Relaxed point defects in GaMg2Ge2P5 (C2221)

Each is one defect in a periodic cell, named by the atoms that it adds and removes. Nearby atoms may have rearranged, and its site needn't be the most stable one. Unless it was free, the lattice is the bulk crystal's, which may come from another functional.

One Ge vacancy (Ga8Ge15Mg16P40, charge -3, atomic moments summing to 0.5 μB), relaxed in r2SCAN:
79
Lattice="0 0 11.4208 0 11.2826 5.7104 -13.4548 2.8207 0" pbc="T T T"
P -8.029 4.11 1.376
P -13.341 4.64 1.421
P -5.403 1.305 1.469
Ga -6.68 2.825 2.838
Mg -12.224 2.907 2.767
Ge -4.038 5.626 2.829
Mg -9.464 5.653 2.786
Ge -1.336 2.678 2.884
P -2.688 7.036 4.129
P -2.785 1.363 4.211
P -5.44 4.354 4.219
P -0.025 4.044 4.296
P -8.049 7.139 4.313
P -10.758 4.19 4.414
P -10.799 9.805 4.387
Ge -9.398 2.823 5.72
Mg -4.13 2.816 5.71
Ge -12.085 5.643 5.705
Ga -6.786 5.644 5.709
Mg -1.311 5.647 5.713
Ge -9.414 8.45 5.698
Mg -4.007 8.48 5.719
Ge -12.078 11.291 5.697
Ga -6.765 11.277 5.711
Mg -1.184 11.469 5.792
P -10.757 7.078 7.014
P -10.751 12.735 6.97
P -0.016 1.598 7.121
P -8.041 4.144 7.108
P -8.046 9.767 7.085
P -13.425 10.036 7.147
P -5.443 1.293 7.212
P -2.776 4.267 7.199
P -5.42 6.962 7.175
P -2.649 9.931 7.267
Ge -1.334 2.956 8.538
Ge -4.052 5.643 8.545
Ga -6.696 2.814 8.584
Mg -9.484 5.594 8.647
Ga -6.694 8.448 8.564
Ge -1.345 8.461 8.564
Mg -9.45 11.282 8.561
Ge -4.055 11.264 8.573
Mg -12.093 2.979 8.677
Mg -12.228 8.365 8.654
P -2.651 1.404 9.797
P -5.404 4.332 9.95
P -2.663 7.001 9.856
P -5.429 9.954 9.944
P -13.352 6.649 10.008
P -8.03 7.151 10.028
P -13.427 12.527 9.985
P -8.035 12.792 10.033
P -10.749 9.827 10.151
P -10.836 4.389 10.341
Ge -9.426 2.885 11.341
Mg -1.202 5.468 11.331
Mg -3.975 2.818 11.418
Ga -6.789 5.628 11.416
Mg -4.025 8.437 11.417
Ge -12.077 11.269 11.432
Ga -6.774 11.277 11.423
Mg -1.311 11.279 11.418
Ge -9.42 8.39 11.477
P -10.803 6.907 12.538
P -10.792 12.758 12.738
P -0.004 7.183 12.831
P -8.033 9.778 12.797
P -5.427 6.943 12.892
P -2.648 4.228 13.034
P -2.69 9.885 12.997
Mg -12.111 8.31 14.167
Ga -6.693 8.46 14.269
Ge -1.333 8.462 14.274
Mg -9.428 11.278 14.273
Ge -4.045 11.285 14.296
P 0.001 9.744 15.716
P -5.419 9.957 15.659
P -8.03 12.768 15.754

One interstitial P atom (Ga8Ge16Mg16P41, charge +1), loosely relaxed in r2SCAN:
81
Lattice="0 0 11.4208 0 11.2826 5.7104 -13.4548 2.8207 0" pbc="T T T"
P -13.45 4.402 1.432
P -5.987 3.094 1.521
Mg -12.123 2.827 2.848
Ge -1.354 2.832 2.845
Mg -9.29 5.573 2.866
Ge -4.058 5.654 2.86
Ga -6.579 3.043 3.698
P -2.757 1.432 4.095
P -2.677 7.051 4.098
P -13.441 6.894 4.254
P -10.727 4.207 4.415
P -8.035 7.17 4.353
P -10.786 9.845 4.426
P -5.257 4.628 4.631
Ga -6.86 11.152 5.506
Ge -12.071 5.66 5.669
Mg -1.295 5.668 5.672
Ge -9.425 8.474 5.707
Mg -4.012 8.484 5.681
Ge -12.115 11.274 5.702
Mg -1.326 11.292 5.721
Mg -3.931 2.825 5.82
Ge -9.44 2.867 5.804
Ga -6.821 5.838 5.9
P -5.279 12.346 6.769
P -10.782 7.093 6.983
P -10.777 12.716 6.96
P -0.01 1.611 7.065
P -8.03 4.171 7.141
P -0.019 7.235 7.145
P -8.043 9.796 7.054
P -5.398 1.32 7.187
P -2.631 4.322 7.307
P -5.406 7.104 7.255
P -2.703 9.912 7.291
Ga -6.651 2.837 8.545
Ge -1.305 2.851 8.54
Ge -4.051 5.702 8.544
Mg -9.386 11.327 8.529
Mg -12.229 2.845 8.556
Mg -9.45 5.672 8.569
Mg -12.138 8.491 8.578
Ge -1.379 8.473 8.574
Ga -6.682 8.566 8.589
Ge -4.097 11.285 8.552
P -2.616 1.379 9.777
P -5.397 4.359 9.881
P -2.697 7.047 9.87
P -13.422 6.884 10.021
P -8.051 7.219 9.975
P 0 9.72 9.973
P -5.461 10.043 9.982
P -10.789 4.201 10.099
P -10.729 9.884 10.13
P -8.084 12.786 10.178
Ge -9.447 2.736 11.297
Mg -3.91 2.879 11.273
Ga -6.795 5.687 11.286
Ge -12.064 5.626 11.438
Mg -1.313 5.655 11.433
Ge -9.386 8.469 11.407
Mg -4.09 8.455 11.423
Ge -12.089 11.306 11.399
Mg -1.357 11.302 11.366
Ga -6.779 11.274 11.518
P -7.986 4.029 12.61
P -10.667 7.015 12.707
P -10.82 12.743 12.732
P -8.044 9.742 12.824
P -13.416 10.049 12.837
P -5.47 6.886 12.873
P -2.689 9.887 12.944
P -2.695 4.251 13.009
Mg -12.091 8.431 14.235
Ga -6.675 8.413 14.243
Ge -1.351 8.469 14.244
Mg -9.477 11.256 14.234
Ge -4.029 11.276 14.245
P -5.402 9.91 15.564
P -8.049 12.766 15.636
P -0.03 9.7 15.709

One interstitial P atom (Ga8Ge16Mg16P41, charge +3), loosely relaxed in r2SCAN:
81
Lattice="0 0 11.4208 0 11.2826 5.7104 -13.4548 2.8207 0" pbc="T T T"
P -12.684 3.503 0.638
P -8.003 4.194 1.358
P -5.437 1.361 1.481
P -0.768 0.693 2.238
Mg -9.353 5.695 2.845
Ga -6.708 2.861 2.852
Ge -4.1 5.644 2.869
Ge -1.661 2.789 3.103
Mg -12.024 2.705 3.308
P -2.683 6.994 4.129
P -5.482 4.389 4.227
P -13.422 6.74 4.205
P -8.054 7.236 4.342
P -10.781 9.882 4.386
P -2.953 1.47 4.458
P -10.651 4.305 4.494
Mg -1.255 5.595 5.633
Ge -12.2 11.252 5.603
Ge -9.331 2.852 5.746
Ga -6.743 5.758 5.681
Ge -9.43 8.532 5.707
Mg -3.936 8.522 5.663
Ga -6.763 11.303 5.74
Ge -12.074 5.634 5.762
Mg -4.277 2.991 5.91
P -11.132 13.151 6.733
P -10.806 7.157 6.993
P -0.006 1.555 7.127
P -7.908 4.157 7.059
P -0.001 7.22 7.136
P -8.113 9.876 7.096
P -5.52 1.285 7.218
P -5.364 7.084 7.171
P -2.671 4.336 7.274
P -2.331 10.338 7.557
Mg -9.222 5.805 8.375
Mg -12.127 2.803 8.546
Ge -1.393 2.808 8.502
Ga -6.704 8.556 8.542
Ga -6.66 2.854 8.613
Ge -4.045 5.717 8.558
Mg -9.523 11.35 8.6
Mg -12.202 8.419 8.653
Ge -1.254 8.441 8.663
Ge -4.162 11.455 8.71
P -2.804 1.47 9.773
P -10.501 4.248 9.82
P -5.391 4.396 9.939
P -2.673 7.057 9.871
P -5.448 9.998 9.943
P -7.97 7.201 10.017
P -8.077 12.829 9.998
P -0.031 3.899 10.062
P -10.755 9.816 10.145
P -13.402 12.386 10.186
Ge -11.788 5.58 11.165
Ge -9.289 2.969 11.298
Mg -4.074 2.869 11.432
Mg -1.316 5.56 11.42
Ga -6.732 5.698 11.398
Ge -9.34 8.456 11.396
Mg -4.069 8.491 11.413
Ga -6.833 11.299 11.398
Mg -1.345 11.266 11.426
Ge -12.009 11.166 11.542
P -10.723 7.032 12.64
P -10.72 12.734 12.718
P -8.024 9.773 12.804
P -13.443 9.907 12.842
P -5.413 6.978 12.903
P -2.714 4.228 13.045
P -2.722 9.892 12.98
Ge -1.423 8.338 14.149
Ge -4.112 11.273 14.246
Mg -12.119 8.375 14.255
Ga -6.659 8.489 14.298
Mg -9.372 11.312 14.271
P -0.052 9.57 15.512
P -5.399 9.996 15.704
P -7.999 12.796 15.774
Mg -1.433 11.166 16.695

One interstitial P atom (Ga8Ge16Mg16P41, charge -1), relaxed in r2SCAN:
81
Lattice="0 0 11.4208 0 11.2826 5.7104 -13.4548 2.8207 0" pbc="T T T"
P -8.047 4.151 1.33
P -5.433 1.312 1.441
P -0.204 1.382 1.439
Ge -1.405 2.795 2.835
Ga -6.681 2.866 2.803
Ge -4.045 5.664 2.841
Mg -12.165 2.825 2.878
Mg -9.358 5.623 2.897
P -2.744 1.367 4.109
P -2.659 7.034 4.13
P -5.46 4.382 4.19
P -0.013 4.016 4.27
P -10.767 4.219 4.429
P -8.018 7.175 4.362
P -10.814 9.879 4.474
Mg -4.091 2.856 5.607
Ge -9.381 2.85 5.718
Ge -12.114 5.627 5.725
Ga -6.772 5.668 5.739
Mg -1.253 5.656 5.719
Mg -4.067 8.41 5.688
Ge -9.43 8.468 5.726
Mg -1.504 11.188 5.671
Ga -6.808 11.294 5.699
Ge -12.087 11.294 5.803
P -0.055 1.491 7.047
P -10.816 7.095 7.023
P -10.75 12.767 7.03
P -8.053 4.176 7.119
P -2.791 4.295 7.149
P -8.045 9.784 7.093
P -5.386 1.412 7.18
P -5.418 6.953 7.209
P -13.386 9.983 7.238
P -2.755 9.79 7.301
Ge -1.572 2.712 8.331
Ge -4.079 11.26 8.524
Mg -12.177 2.799 8.555
Ga -6.7 2.848 8.568
Ge -4.052 5.638 8.575
Mg -9.444 5.707 8.613
Ge -1.369 8.396 8.589
Ga -6.674 8.483 8.558
Mg -9.368 11.343 8.57
Mg -12.113 8.349 8.829
P -2.785 1.356 9.776
P -0.255 3.827 9.765
P -2.628 6.927 9.909
P -5.405 9.997 9.943
P -5.436 4.348 9.952
P -0.005 9.672 9.977
P -7.993 12.862 10.031
P -10.787 4.178 10.098
P -8.018 7.225 10.057
P -10.659 9.918 10.161
Ge -12.469 5.326 11.232
Ge -9.415 2.823 11.394
Mg -4.038 2.829 11.392
Ga -6.771 5.685 11.408
Mg -4.017 8.433 11.39
Mg -1.378 11.222 11.35
Ge -12.064 11.303 11.423
Ga -6.659 11.413 11.394
Mg -1.116 5.507 11.467
Ge -9.151 8.702 11.483
P -12.062 7.407 11.91
P -10.751 12.736 12.702
P -7.817 9.972 12.829
P -5.42 6.976 12.893
P -0.043 7.317 12.864
P -2.7 4.258 12.978
P -2.755 9.918 12.99
P -10.294 7.557 13.079
Mg -12.241 8.527 14.326
Ga -6.658 8.486 14.3
Ge -1.386 8.542 14.289
Mg -9.446 11.247 14.271
Ge -4.146 11.277 14.253
P -5.433 9.978 15.687
P -8.061 12.795 15.726
P -0.008 9.714 15.767

One interstitial P atom (Ga8Ge16Mg16P41, charge -3), loosely relaxed in r2SCAN:
81
Lattice="0 0 11.4208 0 11.2826 5.7104 -13.4548 2.8207 0" pbc="T T T"
P -13.404 4.47 1.413
P -5.467 1.335 1.504
P -7.628 4.532 1.781
Ge -1.349 2.795 2.843
Mg -12.064 2.888 2.756
Ge -4.065 5.641 2.867
Mg -9.502 5.799 2.921
Ga -6.632 2.828 3.009
P -2.739 1.359 4.122
P -2.721 6.995 4.156
P -5.337 4.35 4.341
P -13.441 6.895 4.269
P -8.01 7.197 4.386
P -10.757 4.209 4.454
P -10.763 9.815 4.457
Mg -1.374 5.564 5.705
Ge -12.072 5.667 5.721
Ga -6.754 5.662 5.746
Mg -4.039 8.466 5.723
Ge -12.163 11.149 5.746
Ga -6.778 11.29 5.732
Mg -3.982 2.788 5.755
Ge -9.424 2.855 5.811
Ge -9.378 8.47 5.773
Mg -1.256 11.321 5.754
P -10.864 12.641 6.885
P -0.195 1.678 6.978
P -8.011 4.168 7.145
P -10.702 7.03 7.059
P -0.072 7.103 7.149
P -8.028 9.811 7.138
P -5.409 1.332 7.204
P -5.438 6.999 7.221
P -2.763 4.275 7.325
P -2.71 9.917 7.267
Ge -1.371 8.444 8.542
Ge -4.096 11.28 8.544
Mg -9.446 11.354 8.538
Ga -6.681 2.838 8.591
Ge -1.392 2.872 8.6
Ge -4.092 5.68 8.601
Mg -12.168 8.378 8.58
Ga -6.721 8.472 8.623
Mg -9.452 5.504 8.76
P -11.086 3.792 9.512
P -2.688 1.401 9.895
P -2.682 7.038 9.878
P -13.365 12.485 9.888
P -5.418 4.358 9.995
P -13.422 6.791 10.004
P -10.71 9.784 10.042
P -5.432 9.993 9.969
P -8.021 7.129 10.098
P -8.074 12.814 10.104
Ge -9.775 2.582 10.952
Ge -12.024 11.226 11.337
Mg -1.289 11.243 11.256
Ge -11.804 5.505 11.359
Mg -1.273 5.575 11.377
Mg -3.923 8.581 11.422
Mg -4.051 2.838 11.465
Ga -6.598 5.786 11.516
Ge -9.378 8.485 11.462
Ga -6.773 11.307 11.453
P -9.404 4.517 12.009
P -10.859 12.722 12.734
P -0.051 7.249 12.795
P -10.786 7.302 12.801
P -8.017 9.805 12.808
P -5.261 7.127 12.939
P -2.689 4.275 13.006
P -2.597 9.996 13.028
Mg -12.704 13.856 13.95
Ge -1.422 8.408 14.275
Ga -6.67 8.505 14.306
Mg -12.208 8.563 14.292
Mg -9.474 11.265 14.258
Ge -4.046 11.319 14.308
P -5.399 9.996 15.69
P -8.013 12.713 15.69
P -0.111 9.57 15.766

One interstitial P atom (Ga8Ge16Mg16P41, charge +2, atomic moments summing to 0.5 μB), loosely relaxed in r2SCAN:
81
Lattice="0 0 11.4208 0 11.2826 5.7104 -13.4548 2.8207 0" pbc="T T T"
P -13.443 4.405 1.431
P -6.014 3.046 1.534
Mg -12.126 2.824 2.846
Ge -1.337 2.841 2.841
Mg -9.285 5.578 2.862
Ge -4.045 5.668 2.857
Ga -6.577 3.054 3.766
P -2.738 1.45 4.098
P -2.669 7.057 4.099
P -13.436 6.895 4.26
P -10.731 4.206 4.412
P -8.035 7.168 4.35
P -10.791 9.842 4.427
P -5.234 4.639 4.633
Ga -6.893 11.12 5.459
Ge -12.066 5.666 5.677
Mg -1.291 5.67 5.673
Ge -9.433 8.468 5.703
Mg -4.015 8.472 5.685
Ge -12.116 11.276 5.698
Mg -1.309 11.287 5.729
Mg -3.918 2.825 5.831
Ge -9.444 2.869 5.805
Ga -6.827 5.838 5.898
P -5.372 12.325 6.812
P -10.782 7.095 6.993
P -8.045 9.788 7.048
P -10.777 12.716 6.961
P -0.019 1.619 7.085
P -8.026 4.169 7.135
P -0.02 7.24 7.143
P -5.403 1.322 7.182
P -2.628 4.326 7.317
P -5.406 7.088 7.261
P -2.7 9.91 7.28
Ga -6.657 2.831 8.539
Mg -9.392 11.318 8.52
Mg -12.223 2.845 8.556
Ge -1.316 2.863 8.561
Mg -9.448 5.668 8.567
Ge -4.04 5.705 8.555
Mg -12.146 8.493 8.578
Ge -1.378 8.473 8.575
Ga -6.678 8.563 8.581
Ge -4.047 11.29 8.564
P -2.644 1.356 9.793
P -5.409 4.363 9.885
P -2.698 7.057 9.879
P -13.425 6.889 10.03
P -8.054 7.224 9.971
P -0.006 9.721 9.973
P -5.459 10.063 9.955
P -10.784 4.203 10.099
P -10.73 9.883 10.129
P -8.087 12.783 10.174
Ge -9.456 2.717 11.278
Mg -3.908 2.897 11.29
Ga -6.772 5.725 11.276
Ge -12.061 5.628 11.437
Mg -1.31 5.667 11.436
Ge -9.388 8.473 11.406
Mg -4.084 8.475 11.419
Ge -12.093 11.306 11.393
Mg -1.344 11.309 11.372
Ga -6.78 11.27 11.515
P -7.958 4.002 12.57
P -10.659 7.01 12.704
P -10.823 12.743 12.723
P -8.043 9.742 12.821
P -13.41 10.051 12.839
P -5.461 6.897 12.873
P -2.681 9.896 12.946
P -2.695 4.258 13.012
Mg -12.088 8.427 14.232
Ga -6.683 8.41 14.24
Ge -1.344 8.473 14.241
Mg -9.495 11.245 14.222
Ge -4.045 11.265 14.234
P -5.399 9.896 15.559
P -8.056 12.755 15.614
P -0.026 9.703 15.707

One interstitial Mg atom (Ga8Ge16Mg17P40, charge +1, atomic moments summing to 0.5 μB), loosely relaxed in r2SCAN:
81
Lattice="0 0 11.4208 0 11.2826 5.7104 -13.4548 2.8207 0" pbc="T T T"
P -8.018 4.101 1.364
P -5.416 1.303 1.476
P -0.102 1.538 1.468
Mg -12.158 2.826 2.853
Ga -6.634 2.791 2.903
Ge -1.426 2.796 2.883
Ge -4.039 5.64 2.866
Mg -9.406 5.661 2.996
P -2.669 7.018 4.141
P -2.736 1.373 4.173
P -5.425 4.348 4.228
P -0.015 4.035 4.27
P -10.776 4.183 4.449
P -7.993 7.178 4.352
P -10.749 9.863 4.434
Ge -9.387 2.812 5.721
Mg -4.069 2.834 5.704
Ge -12.104 5.639 5.706
Ga -6.754 5.646 5.715
Mg -1.288 5.641 5.713
Mg -4.02 8.443 5.71
Ge -9.385 8.475 5.704
Ge -12.086 11.281 5.72
Ga -6.738 11.252 5.719
Mg -1.358 11.259 5.696
P -10.785 7.105 6.967
P -10.764 12.718 7.005
P -0.02 1.601 7.135
P -7.993 4.111 7.075
P -8.031 9.776 7.096
P -5.403 1.314 7.178
P -2.727 4.277 7.235
P -5.411 6.943 7.184
P -13.45 10.053 7.151
P -2.716 9.89 7.291
Mg -9.423 5.627 8.426
Mg -12.188 2.784 8.504
Ge -1.43 2.833 8.526
Ga -6.631 8.491 8.508
Ga -6.652 2.81 8.555
Ge -4.038 5.653 8.557
Mg -12.163 8.448 8.581
Ge -1.373 8.465 8.568
Mg -9.409 11.284 8.569
Ge -4.07 11.272 8.574
P -2.706 1.379 9.826
P -0.086 4.054 9.947
P -5.375 4.316 9.929
P -2.69 7.03 9.852
P -8.027 7.189 10.044
P 0 9.695 9.989
P -5.432 9.969 9.95
P -8.035 12.798 10.038
P -10.757 4.116 10.079
P -10.762 9.845 10.129
Ge -9.372 2.692 11.368
Mg -4.018 2.8 11.429
Ge -12.253 5.628 11.432
Mg -9.406 5.647 11.417
Ga -6.596 5.648 11.416
Mg -1.33 5.64 11.426
Mg -4.018 8.479 11.413
Ge -12.088 11.279 11.413
Ga -6.747 11.316 11.411
Mg -1.31 11.283 11.415
Ge -9.361 8.598 11.479
P -10.755 12.707 12.699
P -10.727 7.175 12.775
P -7.961 9.835 12.826
P -13.451 10.039 12.843
P -5.379 6.974 12.916
P -2.703 4.252 13.003
P -2.683 9.902 12.993
Mg -12.172 8.499 14.339
Ga -6.656 8.478 14.29
Ge -1.364 8.458 14.272
Mg -9.413 11.288 14.277
Ge -4.06 11.274 14.268
P -0.002 9.696 15.709
P -5.389 9.961 15.667
P -7.964 12.744 15.728

One interstitial Ga atom (Ga9Ge16Mg16P40, charge +3), relaxed in r2SCAN:
81
Lattice="0 0 11.4208 0 11.2826 5.7104 -13.4548 2.8207 0" pbc="T T T"
P -7.951 4.157 1.416
P -13.382 4.419 1.41
P -5.416 1.29 1.47
Ga -6.621 2.812 2.874
Ge -1.495 2.791 2.914
Ge -4.077 5.635 2.85
Mg -9.368 5.655 2.872
Mg -12.093 2.832 3
P -2.702 7.03 4.134
P -2.74 1.322 4.154
P -0.011 3.979 4.234
P -5.4 4.334 4.258
P -7.987 7.153 4.331
P -10.712 9.772 4.366
P -10.697 4.229 4.454
Ge -9.337 2.823 5.709
Mg -4.032 2.825 5.73
Ge -12.078 5.625 5.704
Ga -6.759 5.637 5.72
Mg -1.312 5.607 5.665
Ge -9.361 8.429 5.701
Mg -4.074 8.443 5.712
Ge -12.064 11.085 5.668
Ga -6.762 11.259 5.725
Mg -1.573 11.284 5.702
P -10.763 12.724 6.896
P -10.789 7.094 6.964
P -0.002 1.603 7.145
P -8.017 4.128 7.105
P -0.017 7.187 7.137
P -8.073 9.787 7.094
P -5.441 1.315 7.156
P -5.439 6.952 7.193
P -2.687 4.279 7.279
P -2.728 9.861 7.316
Mg -12.092 2.806 8.421
Ga -6.638 2.84 8.55
Mg -9.429 5.657 8.48
Ge -1.377 2.845 8.559
Ge -4.062 5.655 8.565
Ga -6.727 8.439 8.566
Ge -1.369 8.448 8.57
Mg -12.129 8.461 8.565
Ge -4.118 11.239 8.573
Mg -9.414 11.261 8.649
P -2.734 1.421 9.801
P -2.68 7.021 9.848
P -5.415 4.347 9.943
P -5.469 9.944 9.946
P -0.019 4.098 9.994
P -8.09 7.121 10.037
P -13.452 12.502 9.991
P -8.016 12.807 10.018
P -10.762 4.187 10.24
P -10.784 9.83 10.16
Ga -12.282 2.817 11.423
Ge -9.181 2.819 11.429
Mg -4.075 2.827 11.416
Ga -6.75 5.668 11.398
Ge -9.368 8.489 11.427
Mg -4.052 8.457 11.395
Ge -12.074 11.292 11.426
Ga -6.782 11.282 11.406
Mg -1.296 11.281 11.424
Mg -1.317 5.677 11.465
Ge -12.066 5.832 11.46
P -10.696 12.696 12.673
P -10.713 7.143 12.763
P -7.998 9.769 12.799
P -5.41 6.953 12.884
P -0.005 7.295 12.896
P -2.704 4.242 12.987
P -2.742 9.948 12.968
Ge -1.496 8.479 14.211
Mg -12.202 8.456 14.276
Ga -6.652 8.464 14.272
Mg -9.376 11.268 14.262
Ge -4.116 11.306 14.261
P -5.418 9.979 15.66
P -13.378 12.498 15.713
P -7.967 12.774 15.717

One interstitial Ga atom (Ga9Ge16Mg16P40, charge +2, atomic moments summing to 0.5 μB), relaxed in r2SCAN:
81
Lattice="0 0 11.4208 0 11.2826 5.7104 -13.4548 2.8207 0" pbc="T T T"
P -0.006 1.584 1.399
P -7.954 4.155 1.414
P -5.416 1.294 1.473
Ga -6.631 2.808 2.878
Ge -1.443 2.835 2.912
Mg -9.381 5.646 2.868
Ge -4.084 5.637 2.853
Mg -12.114 2.831 2.961
P -2.717 1.352 4.148
P -2.705 7.022 4.122
P -0.005 4.036 4.28
P -5.411 4.332 4.255
P -8.002 7.153 4.327
P -10.724 4.226 4.448
P -10.73 9.801 4.382
Ge -9.362 2.822 5.71
Mg -4.034 2.82 5.719
Ge -12.078 5.645 5.712
Ga -6.769 5.633 5.714
Mg -1.329 5.633 5.69
Ge -9.371 8.441 5.699
Mg -4.063 8.436 5.705
Ge -12.091 11.132 5.679
Ga -6.751 11.256 5.721
Mg -1.547 11.282 5.707
P -10.714 12.702 6.935
P -10.771 7.094 6.981
P -0.002 1.602 7.138
P -8.018 4.12 7.1
P -8.045 9.769 7.087
P -5.429 1.308 7.16
P -5.434 6.943 7.184
P -0.023 7.198 7.152
P -2.696 4.269 7.278
P -2.742 9.863 7.315
Mg -12.115 2.81 8.458
Mg -9.389 5.67 8.496
Ga -6.636 2.832 8.551
Ge -1.384 2.829 8.556
Ge -4.062 5.649 8.562
Ga -6.694 8.447 8.564
Mg -12.134 8.461 8.566
Ge -1.378 8.457 8.573
Mg -9.38 11.246 8.631
Ge -4.1 11.262 8.582
P -2.744 1.414 9.807
P -2.693 7.024 9.849
P -5.415 4.347 9.946
P -0.026 4.084 9.979
P -8.061 7.144 10.04
P -5.455 9.961 9.953
P -13.453 12.505 9.993
P -8.024 12.804 10.03
P -10.768 9.831 10.147
P -10.711 4.214 10.197
Ga -12.238 2.818 11.418
Ge -9.193 2.819 11.427
Mg -4.065 2.831 11.425
Mg -1.335 5.649 11.438
Ga -6.751 5.668 11.403
Ge -12.087 5.788 11.449
Ge -9.376 8.479 11.428
Mg -4.051 8.464 11.407
Ge -12.078 11.276 11.417
Ga -6.782 11.282 11.416
Mg -1.303 11.283 11.421
P -10.73 7.119 12.749
P -10.724 12.697 12.68
P -0.002 7.239 12.847
P -8.014 9.771 12.805
P -5.416 6.956 12.886
P -2.71 4.254 13
P -2.717 9.924 12.97
Ge -1.443 8.439 14.207
Mg -12.184 8.459 14.276
Ga -6.662 8.464 14.271
Mg -9.388 11.278 14.267
Ge -4.096 11.286 14.255
P -0.007 9.698 15.722
P -5.413 9.971 15.656
P -7.964 12.771 15.722

One interstitial Ge atom (Ga8Ge17Mg16P40, charge +4), relaxed in r2SCAN:
81
Lattice="0 0 11.4208 0 11.2826 5.7104 -13.4548 2.8207 0" pbc="T T T"
P -7.935 4.16 1.423
P -13.355 4.413 1.418
P -5.414 1.288 1.469
Ga -6.611 2.809 2.878
Ge -4.094 5.632 2.85
Mg -9.357 5.657 2.875
Mg -12.073 2.826 3.03
Ge -1.554 2.804 2.955
P -2.709 7.027 4.131
P -2.76 1.301 4.164
P -0.008 3.953 4.217
P -5.401 4.334 4.265
P -7.981 7.154 4.333
P -10.706 9.761 4.351
P -10.682 4.235 4.459
Mg -1.311 5.598 5.648
Ge -9.325 2.824 5.708
Mg -4.034 2.831 5.74
Ge -12.074 5.617 5.707
Ga -6.756 5.643 5.723
Ge -9.362 8.424 5.695
Mg -4.077 8.444 5.711
Ge -12.061 11.051 5.657
Ga -6.756 11.255 5.727
Mg -1.596 11.283 5.699
P -10.764 12.729 6.859
P -10.803 7.102 6.956
P -0.004 1.608 7.15
P -8.012 4.128 7.105
P -0.021 7.178 7.129
P -8.088 9.794 7.088
P -5.448 1.321 7.153
P -5.441 6.961 7.197
P -2.684 4.288 7.279
P -2.722 9.856 7.323
Mg -12.069 2.816 8.389
Mg -9.422 5.673 8.446
Ga -6.631 2.849 8.549
Ge -1.382 2.853 8.557
Ge -4.062 5.662 8.568
Ga -6.743 8.437 8.567
Ge -1.366 8.439 8.571
Mg -12.133 8.462 8.567
Ge -4.135 11.225 8.569
Mg -9.404 11.245 8.683
P -2.732 1.423 9.794
P -5.408 4.35 9.943
P -2.672 7.02 9.853
P -5.484 9.937 9.946
P -0.025 4.103 10
P -8.106 7.11 10.041
P -13.451 12.497 9.988
P -8.011 12.811 10.017
P -10.794 9.822 10.169
P -10.761 4.18 10.279
Ge -12.285 2.818 11.423
Ge -9.133 2.816 11.428
Mg -4.077 2.825 11.415
Ga -6.745 5.668 11.394
Ge -9.367 8.491 11.433
Mg -4.062 8.452 11.386
Ge -12.069 11.299 11.424
Ga -6.784 11.283 11.406
Mg -1.286 11.281 11.423
Mg -1.314 5.685 11.481
Ge -12.066 5.865 11.471
P -10.681 12.691 12.666
P -10.707 7.152 12.778
P -7.993 9.767 12.798
P -5.413 6.954 12.882
P 0 7.319 12.915
P -2.71 4.244 12.989
P -2.759 9.965 12.956
Ge -1.554 8.465 14.169
Mg -12.213 8.454 14.277
Ga -6.651 8.464 14.273
Mg -9.367 11.266 14.259
Ge -4.131 11.315 14.259
P -5.416 9.979 15.658
P -13.343 12.504 15.704
P -7.95 12.767 15.708

One interstitial Ge atom (Ga8Ge17Mg16P40, charge +2), relaxed in r2SCAN:
81
Lattice="0 0 11.4208 0 11.2826 5.7104 -13.4548 2.8207 0" pbc="T T T"
Ge -2.664 1.474 1.212
P -8.02 4.139 1.377
P -5.432 1.285 1.483
P -13.44 4.475 1.454
Mg -12.134 2.817 2.868
Ga -6.683 2.845 2.869
Ge -4.101 5.628 2.855
Mg -9.403 5.651 2.856
Ge -1.229 2.98 3.003
P -2.68 1.398 4.085
P -2.676 6.983 4.102
P -5.421 4.325 4.25
P -8.012 7.151 4.313
P -10.767 4.225 4.417
P -13.33 7 4.388
P -10.696 9.834 4.432
Mg -4.017 8.461 5.647
Mg -1.041 11.126 5.567
Ge -9.388 2.822 5.665
Mg -4.033 2.815 5.706
Ga -6.776 5.651 5.696
Ge -9.342 8.452 5.707
Ge -12.016 11.243 5.709
Ga -6.793 11.269 5.675
Ge -12.02 5.653 5.77
Mg -1.335 5.669 5.768
P -10.7 7.09 7.024
P -10.759 12.737 6.986
P -0.021 1.61 7.138
P -8.043 4.129 7.055
P -5.42 6.996 7.124
P -8.021 9.786 7.095
P -13.434 10.073 7.136
P -5.393 1.307 7.191
P -2.678 9.942 7.244
P -2.716 4.251 7.305
Mg -12.105 2.834 8.499
Ga -6.702 2.825 8.506
Ge -4.079 5.705 8.511
Ga -6.7 8.437 8.544
Ge -1.347 2.863 8.591
Mg -9.393 5.617 8.582
Mg -12.108 8.484 8.551
Ge -1.33 8.487 8.56
Ge -4.161 11.179 8.644
Mg -9.41 11.293 8.561
P -5.551 4.47 9.824
P -2.709 7.068 9.802
P -2.682 1.401 9.93
P -13.426 6.908 9.983
P -8.063 7.177 10.035
P -0.003 9.722 10.002
P -5.481 9.903 10.013
P -8.01 12.789 10.024
P -10.77 4.188 10.135
P -10.753 9.864 10.128
Mg -4.306 3.002 11.254
Ge -9.376 2.827 11.418
Mg -1.341 5.646 11.356
Ge -12.044 5.679 11.39
Ga -6.824 5.7 11.426
Ge -9.392 8.495 11.414
Ge -12.08 11.285 11.401
Mg -1.315 11.301 11.419
Mg -4.003 8.464 11.457
Ga -6.792 11.293 11.455
P -10.737 7.088 12.698
P -10.739 12.721 12.666
P -0.012 7.197 12.785
P -8.034 9.778 12.818
P -5.418 6.95 12.878
P -2.682 4.229 12.99
P -2.668 9.929 13.028
Ge -1.357 8.409 14.233
Mg -12.088 8.521 14.24
Ga -6.677 8.459 14.264
Mg -9.406 11.309 14.275
Ge -4.075 11.265 14.313
P -13.318 12.394 15.577
P -5.433 9.964 15.658
P -8.015 12.819 15.736
